Relaxed structures from a DFT study of an ordered monolayer of the thiol C8H18S (R-SH → RS* + H*, R = octyl, H* on a surface anion) on bare AlN(10-10)

They can include metastable forms, forms that only their symmetry keeps from distorting, and reference structures, such as a clean host or a free molecule. Many lattices were held, and may come from another functional. Learned potentials proposed many of the starting structures, and made any amorphous part.

A slab (24 Al, 16 C, 36 H, 24 N and 2 S atoms), relaxed in rev-vdW-DF2 with the first 24 atoms held:
102
Lattice="8.2133 4.3864 0 -2.3426 4.3864 0 0 0 42" pbc="T T F"
N 0.482 2.393 1
N 3.22 3.856 1
N 5.958 5.318 1
Al 1.306 0.851 1.201
Al 4.044 2.313 1.201
Al 6.782 3.775 1.201
Al -1.162 2.178 1.763
Al 1.576 3.64 1.763
N -2.057 3.853 1.84
Al 4.313 5.102 1.763
N 0.681 5.315 1.84
N 3.419 6.777 1.84
N -0.898 1.683 3.64
N 1.839 3.146 3.64
N 4.577 4.608 3.64
Al -0.01 0.019 3.68
Al 2.728 1.481 3.68
Al 5.466 2.944 3.68
Al 0.197 2.927 4.512
Al 2.935 4.389 4.512
N -0.699 4.605 4.535
Al 5.672 5.851 4.512
N 2.039 6.067 4.535
N 4.776 7.529 4.535
Al 1.358 0.732 6.347
Al 4.104 2.208 6.336
N 0.452 2.404 6.323
N 3.225 3.887 6.314
Al 6.845 3.669 6.355
N 5.943 5.345 6.361
Al 1.563 3.662 7.169
N 0.683 5.338 7.206
Al -1.17 2.207 7.283
Al 4.294 5.122 7.254
N 3.401 6.803 7.263
N 6.132 8.265 7.263
N 1.867 3.125 8.918
Al 2.683 1.433 9.017
Al 5.464 2.955 9.044
Al 0.063 0.039 9.101
N -0.881 1.692 9.133
N 4.541 4.599 9.103
Al 0.26 3.028 9.907
Al 2.842 4.359 9.918
N -0.662 4.592 9.906
N 2.035 6.063 9.906
N 4.783 7.524 9.906
Al 5.662 5.851 9.995
H 1.823 6.327 10.881
H 4.607 7.857 10.873
S 1.877 3.275 11.814
S 5.642 5.172 12.149
H -1.583 3.029 12.275
H 0.292 4.96 12.466
C 1.111 4.449 13.002
H 2.399 6.209 12.966
C 6.422 6.611 13.006
H -0.818 1.881 13.398
C 2.032 5.452 13.686
H 4.599 7.53 13.697
H 0.659 3.794 13.764
H 2.932 4.948 14.08
C 5.545 7.158 14.127
H -1.674 4.692 14.177
H 2.677 2.194 14.394
C 1.258 6.138 14.816
H 5.278 6.338 14.821
H 4.696 3.62 14.865
C -1.966 3.896 14.89
H -1.02 3.513 15.321
H 0.921 5.366 15.537
C 4.371 2.832 15.572
H 6.815 4.921 15.584
C 7.749 4.509 16.008
H 2.955 6.787 15.997
H 0.6 2.005 16.061
H 2.607 3.88 16.257
C 3.529 3.445 16.692
H 5.093 8.101 16.713
C 0.284 1.215 16.771
H 4.588 5.328 16.852
H 1.223 0.793 17.18
H 3.185 2.636 17.367
C 4.248 4.51 17.518
H 6.761 6.669 17.501
C -0.519 1.848 17.906
H 0.575 3.708 17.941
H 5.167 4.077 17.956
H 2.468 5.533 18.196
C 3.383 5.094 18.636
H 7.374 5.447 18.617
C 0.262 2.925 18.657
H 4.465 6.981 18.839
H 1.199 2.485 19.048
H 3.04 4.274 19.294
H -1.461 4.012 19.441
C 4.112 6.147 19.47
C -0.523 3.56 19.804
H 4.996 5.717 19.968
H 3.459 6.572 20.25
H 0.059 4.351 20.304
H -0.792 2.808 20.564

A slab (24 Al, 16 C, 36 H, 24 N and 2 S atoms), relaxed in rev-vdW-DF2 with the first 24 atoms held:
102
Lattice="-7.8182 1.4622 0 -0.3952 -5.8486 0 0 0 42" pbc="T T F"
N -2.651 -4.917 1
N -7.731 -1.993 1
N -4.993 -0.531 1
Al -6.907 -3.536 1.201
Al -4.17 -2.074 1.201
Al -1.432 -0.612 1.201
Al -1.557 -3.671 1.763
N -5.19 -3.458 1.84
N -2.452 -1.996 1.84
Al -6.638 -0.746 1.763
Al -3.9 0.716 1.763
N -7.532 0.928 1.84
N -1.293 -4.165 3.64
N -6.374 -1.241 3.64
N -3.636 0.221 3.64
Al -0.405 -5.829 3.68
Al -5.485 -2.905 3.68
Al -2.747 -1.443 3.68
Al -2.936 -4.384 4.512
N -6.57 -4.168 4.535
Al -0.198 -2.921 4.512
N -3.832 -2.706 4.535
N -1.094 -1.244 4.535
Al -5.279 0.003 4.512
N -2.651 -4.894 6.317
Al -6.855 -3.643 6.347
Al -4.109 -2.181 6.347
Al -1.369 -0.725 6.343
N -5.019 -0.51 6.326
N -7.745 -1.968 6.356
Al -4.311 -5.094 7.184
N -5.222 -3.421 7.237
N -2.445 -1.981 7.222
Al -1.576 -3.658 7.255
Al -6.643 -0.729 7.27
N -7.545 0.952 7.269
N -3.609 0.208 8.926
Al -2.775 -1.481 9.024
Al -0.403 -5.83 9.059
N -1.316 -4.184 9.104
Al -5.435 -2.886 9.07
N -6.371 -1.223 9.131
Al -3.06 -4.325 9.909
N -6.539 -4.21 9.919
N -3.83 -2.681 9.887
N -1.096 -1.249 9.917
Al -5.156 0.009 9.941
Al -0.227 -2.93 9.999
H -6.684 -3.832 10.875
H -1.337 -0.977 10.884
S -3.68 0.367 11.851
H -4.548 -3.148 12.21
S -8.036 -2.144 12.156
H -7.229 0.164 12.327
C -4.663 -4.044 12.845
H -5.736 -4.196 13.044
C -7.288 -0.695 13.021
H -6.255 -0.964 13.298
H -2.807 -3.848 13.939
H -1.279 -1.421 13.953
C -3.891 -3.897 14.151
C -0.268 -1.752 14.258
H -4.064 -1.746 14.303
H -7.662 -4.142 14.391
H -4.056 -4.791 14.782
C -4.337 -2.638 14.901
H -0.409 -2.64 14.904
H -5.443 -2.634 14.981
C -7.378 0.817 15.042
H -6.352 0.482 15.296
H -1.29 0.147 16.08
H -2.639 -2.528 16.246
C -3.745 -2.52 16.305
C -0.28 -0.237 16.327
H -7.584 -2.669 16.487
H -3.891 -0.369 16.472
H -4.028 -3.414 16.894
C -4.211 -1.264 17.041
H -0.437 -1.132 16.962
C -7.721 -3.569 17.119
H -5.319 -1.239 17.05
H -6.702 -3.948 17.332
H -1.602 -4.267 18.225
C -0.573 -4.624 18.431
H -7.518 -1.19 18.53
C -3.695 -1.155 18.476
H -2.587 -1.183 18.472
H -4.222 -4.853 18.61
H -0.683 -5.516 19.08
H -4.021 -2.043 19.053
C -7.622 -2.077 19.185
H -5.27 0.149 19.179
C -4.164 0.115 19.188
H -6.592 -2.432 19.38
H -1.493 -2.761 20.327
C -0.468 -3.131 20.499
C -3.655 0.223 20.625
H -2.553 0.221 20.654
H -7.723 -0.872 21.009
H -4.396 -4.699 21.111
H -0.537 -3.988 21.19
H -4.005 -0.626 21.234

A slab (24 Al, 16 C, 36 H, 24 N and 2 S atoms), relaxed in rev-vdW-DF2 with the first 24 atoms held:
102
Lattice="8.2133 4.3864 0 -2.3426 4.3864 0 0 0 42" pbc="T T F"
N 0.482 2.393 1
N 3.22 3.856 1
N 5.958 5.318 1
Al 1.306 0.851 1.201
Al 4.044 2.313 1.201
Al 6.782 3.775 1.201
Al -1.162 2.178 1.763
Al 1.576 3.64 1.763
N -2.057 3.853 1.84
Al 4.313 5.102 1.763
N 0.681 5.315 1.84
N 3.419 6.777 1.84
N -0.898 1.683 3.64
N 1.839 3.146 3.64
N 4.577 4.608 3.64
Al -0.01 0.019 3.68
Al 2.728 1.481 3.68
Al 5.466 2.944 3.68
Al 0.197 2.927 4.512
Al 2.935 4.389 4.512
N -0.699 4.605 4.535
Al 5.672 5.851 4.512
N 2.039 6.067 4.535
N 4.776 7.529 4.535
Al 1.361 0.735 6.348
Al 4.103 2.205 6.339
N 0.459 2.409 6.327
Al 6.842 3.668 6.348
N 3.221 3.884 6.324
N 5.943 5.344 6.352
Al 1.563 3.663 7.193
N 0.681 5.34 7.217
Al -1.173 2.207 7.263
Al 4.299 5.122 7.251
N 3.406 6.801 7.256
N 6.13 8.264 7.251
Al 5.466 2.948 9.037
N 1.862 3.126 8.964
Al 0.351 5.818 9.039
Al 0.056 0.037 9.082
N -0.884 1.688 9.102
N 4.565 4.602 9.092
Al 0.223 3.028 9.87
Al 2.889 4.362 9.938
N -0.676 4.584 9.894
N 2.057 6.047 9.889
N 4.782 7.524 9.901
Al 5.675 5.853 9.989
H 1.789 6.317 10.851
H 4.638 7.864 10.868
S 2.152 3.216 11.792
S 5.827 5.292 12.176
H 6.457 7.668 12.169
C 6.048 6.971 12.923
H 2.884 5.941 12.951
H 5.049 7.348 13.198
C 2.588 3.855 13.453
H 3.647 3.578 13.569
C 2.433 5.339 13.763
H 1.365 5.613 13.825
H -0.239 2.261 13.851
H -0.834 4.704 14.011
C -1.254 2.587 14.143
H 2.006 3.248 14.167
H 5.769 3.379 14.849
C -1.219 3.987 14.764
H 4.239 5.357 14.922
H 6.594 6.24 14.887
H -2.257 4.306 14.979
C 3.176 5.62 15.076
C 3.099 7.044 15.623
H 0.654 3.808 15.85
H 2.275 1.834 15.913
H 4.394 2.916 15.863
H 2.806 4.923 15.854
C -0.396 4.091 16.047
H 5.014 6.954 16.622
C 1.901 1.105 16.658
H 0.846 1.384 16.847
H -0.774 3.356 16.784
H 6.561 4.962 16.775
C 3.965 7.2 16.876
C 6.26 4.198 17.519
H 3.655 6.444 17.625
H 2.991 3.389 17.774
H 5.218 4.444 17.8
H 1.42 5.375 17.759
C 0.363 5.643 17.949
C 2.641 2.666 18.536
H 5.859 8.464 18.458
H -0.806 2.091 18.715
H 1.587 2.928 18.739
H -0.004 4.917 18.702
C 7.161 4.31 18.75
C 7.108 5.682 19.418
H 4.529 7.919 19.482
H 4.528 2.596 19.63
C 3.466 2.829 19.812
H 6.087 5.916 19.762
H 3.411 3.857 20.204
H -0.435 1.351 20.29
H 3.109 2.148 20.603

A slab (16 Al, 8 C, 18 H, 16 N and 1 S atoms), relaxed in rev-vdW-DF2 with the first 16 atoms held:
59
Lattice="-5.0804 2.9243 0 -0.3952 -5.8486 0 0 0 42" pbc="T T F"
N -4.994 -0.531 1
N -2.256 0.931 1
Al -4.17 -2.074 1.201
Al -1.432 -0.612 1.201
Al -1.557 -3.671 1.763
N -2.452 -1.996 1.84
Al -3.9 0.716 1.763
N -4.794 2.39 1.84
N -1.293 -4.165 3.64
N -3.636 0.221 3.64
Al -0.405 -5.829 3.68
Al -2.747 -1.443 3.68
Al -2.936 -4.384 4.512
Al -0.198 -2.921 4.512
N -3.832 -2.706 4.535
N -1.094 -1.244 4.535
Al -1.373 -0.716 6.343
N -4.996 -0.509 6.333
N -2.279 0.955 6.329
Al -4.111 -2.192 6.353
Al -1.578 -3.633 7.192
N -4.809 2.387 7.233
N -2.465 -1.944 7.253
Al -3.907 0.727 7.267
N -1.297 -4.203 8.939
Al -5.438 -2.923 9.038
Al -2.784 -1.462 9.09
N -3.633 0.234 9.172
Al -2.922 -4.232 9.902
Al -0.262 -3.014 9.937
N -3.857 -2.679 9.908
N -1.069 -1.292 9.924
H -1.208 -0.957 10.89
S -1.409 -4.08 11.849
H -2.512 -1.978 12.356
H -3.875 2.209 12.635
C -2.28 -2.886 12.939
C -3.575 -3.484 13.483
H -1.588 -2.623 13.756
H -2.976 1.373 13.93
H -4.398 -1.572 14.073
H -0.793 -0.279 14.18
C -4.233 -2.572 14.521
C -0.091 -0.193 15.033
H -3.542 -2.425 15.373
H -5.023 1.705 15.423
H -1.25 -4.142 15.729
H -2.764 0.044 15.797
C -1.112 -5.17 16.122
C -2.057 0.157 16.642
H -0.405 -5.076 16.969
H -1.92 -0.861 17.059
H -3.216 -3.776 17.287
H -4.758 0.441 17.4
C -2.686 1.058 17.707
C -4.027 0.532 18.22
H -2.376 -4.68 18.551
H -3.913 -0.467 18.672
H -4.461 1.198 18.983

A slab (16 Al, 8 C, 18 H, 16 N and 1 S atoms), relaxed in rev-vdW-DF2 with the first 16 atoms held:
59
Lattice="5.4756 2.9243 0 -2.3426 4.3864 0 0 0 42" pbc="T T F"
N 0.482 2.393 1
N 3.22 3.856 1
Al 1.306 0.851 1.201
Al 4.044 2.313 1.201
Al -1.162 2.178 1.763
Al 1.576 3.64 1.763
N -2.057 3.853 1.84
N 0.681 5.315 1.84
N -0.898 1.683 3.64
N 1.839 3.146 3.64
Al -0.01 0.019 3.68
Al 2.728 1.481 3.68
Al 0.197 2.927 4.512
Al 2.935 4.389 4.512
N -0.699 4.605 4.535
N 2.039 6.067 4.535
Al 1.355 0.739 6.347
N 0.447 2.407 6.331
N 3.228 3.887 6.332
Al 4.114 2.203 6.35
Al 1.563 3.664 7.175
N 0.665 5.33 7.209
N -2.066 3.89 7.277
Al 4.297 5.127 7.284
N 1.849 3.12 8.932
Al 2.789 1.489 9.017
Al 5.416 2.896 9.115
N 4.573 4.607 9.18
Al 0.265 2.974 9.904
Al 2.808 4.41 9.921
N -0.684 4.601 9.897
N 2.021 6.041 9.921
H -0.779 4.94 10.866
S 1.656 3.134 11.838
H -1.26 3.786 12.535
H 0.781 5.251 12.614
C 0.81 4.235 13.039
C -0.586 3.742 13.414
H -0.543 2.677 13.709
H 1.454 4.265 13.935
H 4.545 2.911 13.993
H 1.207 1.256 14.287
C -1.188 4.57 14.552
C 2.843 7.115 14.879
H 2.786 6.025 15.074
H -0.562 4.449 15.457
H 2.54 3.251 15.579
H -0.794 1.652 15.886
C 4.634 3.488 16.085
C 3.202 3.102 16.456
H 3.159 2.019 16.681
H -0.182 0.39 16.958
H 0.538 3.578 17.196
H 2.665 4.968 17.406
C 2.652 3.888 17.647
C 1.238 3.462 18.041
H 1.214 2.401 18.34
H 3.332 3.762 18.509
H 0.849 4.057 18.883

A slab (16 Al, 8 C, 18 H, 16 N and 1 S atoms), relaxed in rev-vdW-DF2 with the first 16 atoms held:
59
Lattice="5.4756 2.9243 0 -2.3426 4.3864 0 0 0 42" pbc="T T F"
N 0.482 2.393 1
N 3.22 3.856 1
Al 1.306 0.851 1.201
Al 4.044 2.313 1.201
Al -1.162 2.178 1.763
Al 1.576 3.64 1.763
N -2.057 3.853 1.84
N 0.681 5.315 1.84
N -0.898 1.683 3.64
N 1.839 3.146 3.64
Al -0.01 0.019 3.68
Al 2.728 1.481 3.68
Al 0.197 2.927 4.512
Al 2.935 4.389 4.512
N -0.699 4.605 4.535
N 2.039 6.067 4.535
Al 1.365 0.741 6.347
N 0.471 2.416 6.33
N 3.206 3.879 6.338
Al 4.103 2.199 6.35
Al -1.17 2.207 7.224
Al 1.553 3.665 7.229
N -2.064 3.881 7.241
N 0.659 5.34 7.244
N -0.884 1.672 9.047
Al 2.773 1.488 9.074
N 1.833 3.135 9.055
Al 3.096 7.288 9.07
Al 2.888 4.485 9.756
N -0.69 4.588 9.879
N 2.045 6.052 9.916
Al 0.189 2.92 9.972
H -0.865 4.903 10.852
H 3.132 3.304 12.01
S 0.362 2.34 12.13
H 0.919 4.729 12.11
C 1.163 3.877 12.765
C 2.671 3.737 12.935
H 3.117 4.738 13.066
H 2.733 6.751 13.501
H 0.695 4.083 13.741
H 2.642 1.838 13.976
C 3.055 2.852 14.122
C 4.558 2.788 14.384
H 4.953 3.814 14.482
H 2.551 3.26 15.02
H -0.88 2.945 15.056
H 2.198 5.346 15.557
C 2.578 6.383 15.639
C -1.392 3.434 15.907
H -1.012 4.475 15.933
H 4.401 2.439 16.511
H 1.041 2.255 16.632
C -1.008 2.729 17.207
H 4.098 4.611 17.178
C 0.499 2.738 17.462
H 0.879 3.77 17.548
H -1.532 3.215 18.051
H 0.762 2.204 18.389

A slab (40 Al, 16 C, 36 H, 40 N and 2 S atoms), relaxed in rev-vdW-DF2 with the first 40 atoms held:
134
Lattice="-1.9475 10.235 0 -7.8182 1.4622 0 0 0 42" pbc="T T F"
N -2.256 0.931 1
N -7.336 3.856 1
N -4.598 5.318 1
N -1.861 6.78 1
N -6.941 9.704 1
Al -6.512 2.313 1.201
Al -3.774 3.775 1.201
Al -1.037 5.237 1.201
Al -6.117 8.161 1.201
Al -3.379 9.623 1.201
Al -1.162 2.178 1.763
N -4.794 2.39 1.84
N -2.057 3.852 1.84
Al -6.243 5.102 1.763
Al -3.505 6.564 1.763
N -7.137 6.777 1.84
N -4.399 8.239 1.84
Al -8.585 9.489 1.763
Al -5.847 10.951 1.763
N -9.48 11.163 1.84
N -0.898 1.683 3.64
N -5.979 4.608 3.64
N -3.241 6.07 3.64
N -8.321 8.994 3.64
N -5.583 10.456 3.64
Al -0.01 0.019 3.68
Al -5.09 2.944 3.68
Al -2.352 4.406 3.68
Al -7.433 7.33 3.68
Al -4.695 8.792 3.68
Al -2.541 1.465 4.512
N -6.175 1.681 4.535
N -3.437 3.143 4.535
Al -7.621 4.389 4.512
Al -4.884 5.851 4.512
N -8.517 6.067 4.535
Al -2.146 7.314 4.512
N -5.78 7.529 4.535
N -3.042 8.991 4.535
Al -7.226 10.238 4.512
N -2.242 0.957 6.333
Al -6.467 2.21 6.344
Al -3.709 3.656 6.348
N -7.376 3.876 6.332
N -4.608 5.332 6.315
Al -6.054 8.054 6.341
N -6.954 9.724 6.319
Al -0.981 5.12 6.361
N -1.872 6.81 6.365
Al -3.31 9.505 6.357
Al -3.899 0.74 7.181
N -4.815 2.395 7.208
Al -6.27 5.135 7.177
Al -3.532 6.558 7.24
N -7.142 6.821 7.236
N -4.409 8.239 7.238
Al -8.58 9.534 7.237
Al -1.184 2.212 7.29
N -2.08 3.884 7.258
N -9.489 11.206 7.279
N -5.995 4.577 8.924
N -5.542 10.427 8.942
Al -5.047 2.954 9.005
Al -2.342 4.353 9.144
N -3.283 6.031 9.11
Al -7.46 7.288 9.063
Al -4.629 8.775 9.053
N -8.264 9.011 9.099
Al -2.002 10.234 9.122
N -0.909 1.688 9.197
Al -2.187 7.384 9.725
Al -2.675 1.521 9.919
N -6.154 1.668 9.897
N -3.481 3.139 9.915
Al -7.608 4.531 9.904
Al -4.968 5.756 9.928
N -8.524 6.093 9.906
N -5.754 7.487 9.911
N -3.024 8.946 9.932
Al -7.131 10.291 9.9
H -6.248 2.018 10.863
H -5.898 7.808 10.882
S -6.093 4.739 11.86
S -5.832 10.379 11.858
H -7.328 6.802 12.193
H -8.732 10.414 12.242
H -1.108 3.456 12.38
H -5.117 2.099 12.605
C -7.094 5.939 12.837
C -4.967 1.083 13.008
C -8.238 10.583 13.221
C -8.391 5.273 13.282
H -3.173 8.913 13.325
H -1.718 5.641 13.426
H -3.31 3.703 13.469
H -8.033 9.578 13.636
H -7.484 2.092 13.679
H -6.484 6.271 13.693
H -8.164 4.383 13.898
H -4.419 1.189 13.957
C -1.511 4.746 14.047
C -9.221 11.334 14.122
C -2.716 9.109 14.315
C -2.826 4.05 14.402
H -5.497 8.82 14.521
H -4.09 5.8 14.566
H -2.039 0.578 14.717
H -5.589 3.799 14.723
H -2.496 8.12 14.764
H -2.601 3.142 14.996
H -1.017 5.109 14.969
H -6.805 1.292 15.107
C -3.803 4.927 15.185
C -3.72 9.851 15.2
C -4.993 9.052 15.481
C -5.062 4.173 15.621
H -7.76 8.705 15.754
H -6.337 5.901 15.887
H -4.718 8.077 15.928
H -6.244 10.75 15.978
H -7.826 3.849 16.052
H -3.295 5.338 16.08
H -4.763 3.276 16.199
H -3.237 10.114 16.161
C -5.972 9.77 16.414
C -6.024 5.012 16.464
C -7.24 8.963 16.692
C -7.259 4.233 16.916
H -7.003 8.018 17.208
H -5.486 5.401 17.349
H -7.95 9.521 17.323
H -5.461 9.999 17.368
H -6.975 3.365 17.534
H -7.942 4.86 17.512

A slab (40 Al, 16 C, 36 H, 40 N and 2 S atoms), relaxed in rev-vdW-DF2 with the first 40 atoms held:
134
Lattice="-1.9475 10.235 0 -7.8182 1.4622 0 0 0 42" pbc="T T F"
N -2.256 0.931 1
N -7.336 3.856 1
N -4.598 5.318 1
N -1.861 6.78 1
N -6.941 9.704 1
Al -6.512 2.313 1.201
Al -3.774 3.775 1.201
Al -1.037 5.237 1.201
Al -6.117 8.161 1.201
Al -3.379 9.623 1.201
Al -1.162 2.178 1.763
N -4.794 2.39 1.84
N -2.057 3.852 1.84
Al -6.243 5.102 1.763
Al -3.505 6.564 1.763
N -7.137 6.777 1.84
N -4.399 8.239 1.84
Al -8.585 9.489 1.763
Al -5.847 10.951 1.763
N -9.48 11.163 1.84
N -0.898 1.683 3.64
N -5.979 4.608 3.64
N -3.241 6.07 3.64
N -8.321 8.994 3.64
N -5.583 10.456 3.64
Al -0.01 0.019 3.68
Al -5.09 2.944 3.68
Al -2.352 4.406 3.68
Al -7.433 7.33 3.68
Al -4.695 8.792 3.68
Al -2.541 1.465 4.512
N -6.175 1.681 4.535
N -3.437 3.143 4.535
Al -7.621 4.389 4.512
Al -4.884 5.851 4.512
N -8.517 6.067 4.535
Al -2.146 7.314 4.512
N -5.78 7.529 4.535
N -3.042 8.991 4.535
Al -7.226 10.238 4.512
N -2.263 0.948 6.316
Al -3.713 3.666 6.343
N -4.61 5.338 6.327
Al -6.063 8.054 6.344
N -6.963 9.723 6.318
Al -6.461 2.202 6.354
N -7.358 3.885 6.353
Al -8.788 6.582 6.358
N -1.86 6.805 6.354
Al -3.314 9.504 6.353
Al -3.923 0.751 7.179
Al -1.194 2.18 7.243
N -4.806 2.43 7.223
N -2.073 3.868 7.247
Al -6.247 5.139 7.228
Al -3.52 6.579 7.22
N -4.417 8.241 7.223
N -7.143 6.816 7.264
Al -8.584 9.535 7.252
N -9.498 11.196 7.254
N -5.585 10.429 8.925
N -3.235 6.048 9.046
Al -4.656 8.8 9.026
N -0.938 1.646 9.108
Al -5.124 2.902 9.053
Al -2.301 4.392 9.074
N -5.958 4.611 9.056
Al -7.454 7.296 9.103
N -8.276 9.001 9.135
Al -9.748 11.683 9.142
Al -7.675 4.469 9.727
Al -2.205 7.423 9.74
Al -2.628 1.394 9.932
N -6.162 1.689 9.911
N -3.422 3.104 9.868
N -8.503 6.038 9.928
N -5.757 7.52 9.906
N -3.058 8.977 9.9
Al -7.184 10.375 9.905
Al -4.866 5.848 9.973
H -3.635 3.415 10.836
H -5.876 7.799 10.893
H -2.325 6.099 11.541
S -5.664 10.905 11.926
H -4.157 8.977 12.041
H -0.784 0.756 12.111
S -4.555 5.26 12.141
C -2.902 5.985 12.494
H -7.992 7.411 12.746
C -4.421 9.799 12.723
H -1.889 4.123 12.879
H -3.031 6.985 12.939
C -1.227 0.382 13.057
H -1.779 8.97 13.163
H -6.285 2.285 13.263
C -2.047 5.092 13.387
H -4.894 9.398 13.632
H -1.513 1.269 13.653
C -8.519 7.209 13.701
C -2.106 9.815 13.801
H -5.773 7.281 13.974
H -7.401 5.395 14.1
C -6.757 1.885 14.181
H -8.691 8.192 14.182
H -2.6 4.879 14.319
H -7.317 10.476 14.37
H -4.055 2.386 14.508
C -7.615 6.361 14.598
H -2.546 9.371 14.715
H -7.09 2.761 14.773
C -6.297 7.062 14.924
C -5.72 1.097 14.981
H -3.536 7.184 15.162
H -5.156 5.274 15.331
C -4.514 1.934 15.408
H -6.511 8.038 15.405
H -8.15 6.12 15.537
H -5.068 10.522 15.538
H -1.776 2.445 15.717
C -5.366 6.245 15.819
H -8.15 10.894 15.879
H -4.859 2.777 16.038
C -4.045 6.958 16.118
C -3.459 1.13 16.169
C -2.252 1.969 16.591
H -2.874 5.171 16.563
H -4.256 7.938 16.587
H -5.879 6.01 16.773
C -3.109 6.149 17.015
H -1.486 1.359 17.097
H -5.869 10.905 17.063
H -2.157 6.676 17.19
H -2.551 2.774 17.283
H -3.572 5.954 17.997

A slab (40 Al, 16 C, 36 H, 40 N and 2 S atoms), relaxed in rev-vdW-DF2 with the first 40 atoms held:
134
Lattice="-13.2937 -1.4621 0 -0.3952 -5.8486 0 0 0 42" pbc="T T F"
N -5.389 -6.379 1
N -13.207 -4.917 1
N -2.651 -4.917 1
N -10.469 -3.455 1
N -7.731 -1.993 1
Al -12.383 -6.46 1.201
Al -9.645 -4.998 1.201
Al -6.907 -3.536 1.201
Al -4.17 -2.074 1.201
Al -1.432 -0.612 1.201
N -10.665 -6.383 1.84
Al -4.295 -5.133 1.763
N -7.927 -4.92 1.84
Al -12.113 -3.671 1.763
Al -1.557 -3.671 1.763
N -5.19 -3.458 1.84
Al -9.376 -2.209 1.763
N -13.008 -1.996 1.84
N -2.452 -1.996 1.84
Al -6.638 -0.747 1.763
N -4.031 -5.627 3.64
N -11.849 -4.165 3.64
N -1.293 -4.165 3.64
N -9.112 -2.703 3.64
N -6.374 -1.241 3.64
Al -10.961 -5.829 3.68
Al -0.405 -5.829 3.68
Al -8.223 -4.367 3.68
Al -5.485 -2.905 3.68
Al -2.747 -1.443 3.68
N -12.045 -7.092 4.535
Al -5.674 -5.846 4.512
N -9.308 -5.63 4.535
Al -2.936 -4.384 4.512
N -6.57 -4.168 4.535
Al -10.754 -2.921 4.512
Al -0.198 -2.921 4.512
N -3.832 -2.706 4.535
Al -8.017 -1.459 4.512
N -1.094 -1.244 4.535
N -5.405 -6.364 6.323
N -13.228 -4.902 6.326
N -2.657 -4.888 6.323
N -10.472 -3.438 6.321
Al -4.1 -2.191 6.349
Al -1.376 -0.722 6.34
Al -12.322 -6.57 6.354
Al -9.583 -5.119 6.358
Al -6.855 -3.637 6.351
N -7.748 -1.96 6.369
Al -7.029 -6.554 7.241
N -10.668 -6.369 7.232
Al -4.307 -5.099 7.183
Al -12.136 -3.637 7.191
N -5.221 -3.426 7.245
Al -9.417 -2.194 7.246
N -13.043 -1.961 7.236
N -2.444 -1.989 7.226
N -7.929 -4.881 7.276
Al -1.56 -3.663 7.263
N -3.999 -5.651 8.926
N -11.837 -4.179 8.934
Al -2.749 -1.499 9.034
Al -13.655 -7.291 9.076
Al -10.963 -5.852 9.084
Al -8.258 -4.397 9.109
N -1.305 -4.178 9.148
Al -5.426 -2.9 9.073
N -9.139 -2.73 9.139
N -6.343 -1.232 9.132
Al -8.104 -1.319 9.705
N -12.052 -7.075 9.89
Al -5.538 -5.834 9.937
N -9.323 -5.621 9.934
Al -13.386 -4.414 9.941
Al -3.048 -4.329 9.888
N -6.537 -4.209 9.943
Al -10.912 -2.88 9.929
N -3.831 -2.685 9.903
N -1.067 -1.303 9.9
H -6.668 -3.904 10.92
H -1.243 -1.004 10.872
S -3.962 -5.499 11.831
S -12.172 -3.802 11.918
H -10.654 -5.698 11.989
H -4.757 -3.271 12.388
H -2.343 -3.079 12.411
C -11.289 -5.197 12.735
H -9.762 -2.937 12.77
H -8.572 -4.245 12.931
C -4.192 -4.045 12.933
H -12.053 -5.91 13.081
C -2.819 -3.499 13.32
C -9.354 -3.682 13.481
H -8.053 -1.219 13.532
H -2.17 -4.322 13.67
H -1.211 -1.256 13.691
H -4.759 -4.37 13.817
H -6.827 -2.484 13.753
C -10.474 -4.638 13.901
H -3.627 -1.642 14.056
C -7.647 -1.944 14.269
H -6.97 -5.203 14.449
C -2.899 -2.405 14.385
H -5.667 -6.392 14.482
H -10.044 -5.485 14.47
H -11.152 -4.106 14.594
C -1.555 -1.724 14.632
C -8.748 -2.928 14.662
H -0.79 -2.485 14.881
H -0.369 -5.315 14.98
C -6.47 -5.947 15.096
H -9.557 -2.373 15.177
H -3.288 -2.833 15.33
H -8.352 -3.645 15.407
H -2.797 -5.782 15.498
C -7.078 -1.187 15.47
C -1.608 -0.67 15.735
C -0.678 -5.782 15.937
H -8.307 -6.581 16.04
H -5.177 -4.444 16.042
H -12.783 -2.128 16.184
H -6.597 -1.909 16.158
C -5.867 -5.257 16.32
H -12.383 -4.953 16.298
H -1.911 -1.145 16.689
H -1.529 -3.982 16.774
H -5.302 -5.974 16.938
H -6.656 -4.819 16.955
C -0.739 -4.713 17.028
C -12.705 -5.448 17.228
H -11.907 -6.151 17.52
H -1.054 -5.183 17.978
H -12.776 -4.676 18.011
